Relaxed crystal structures

Th3Ni3Sb4 (I-43d), relaxed in r2SCANh:
{"group": "I-43d", "cell": {"a": 9.597}, "sites": [["Th", "12a", 0.375, 0, 0.25], ["Ni", "12b", 0.875, 0, 0.25], ["Sb", "16c", 0.0799, 0.0799, 0.0799]]}

Th3Pd3Sb4 (I-43d), relaxed in r2SCAN:
{"group": "I-43d", "cell": {"a": 9.915}, "sites": [["Th", "12a", 0.375, 0, 0.25], ["Pd", "12b", 0.875, 0, 0.25], ["Sb", "16c", 0.0837, 0.0837, 0.0837]]}

Th3Ni3Sb4 (P-4m2), relaxed in r2SCAN:
{"group": "P-4m2", "cell": {"a": 4.382, "c": 24.201}, "sites": [["Th", "1a", 0, 0, 0], ["Th", "1c", 0.5, 0.5, 0.5], ["Th", "2f", 0.5, 0.5, 0.1999], ["Th", "2e", 0, 0, 0.3051], ["Ni", "2g", 0, 0.5, 0.1069], ["Ni", "2g", 0, 0.5, 0.8939], ["Ni", "2g", 0, 0.5, 0.3945], ["Sb", "2f", 0.5, 0.5, 0.0592], ["Sb", "2e", 0, 0, 0.1679], ["Sb", "2f", 0.5, 0.5, 0.3373], ["Sb", "2e", 0, 0, 0.4416]]}

Th3Ni3Sb4 (R3m), relaxed in r2SCAN:
{"group": "R3m", "cell": {"a": 9.18, "c": 10.889}, "sites": [["Th", "9b", 0.1561, 0.8439, 0.3333], ["Ni", "9b", 0.1611, 0.8389, 0.5877], ["Sb", "9b", 0.819, 0.181, 0.1766], ["Sb", "3a", 0, 0, 0.521]]}
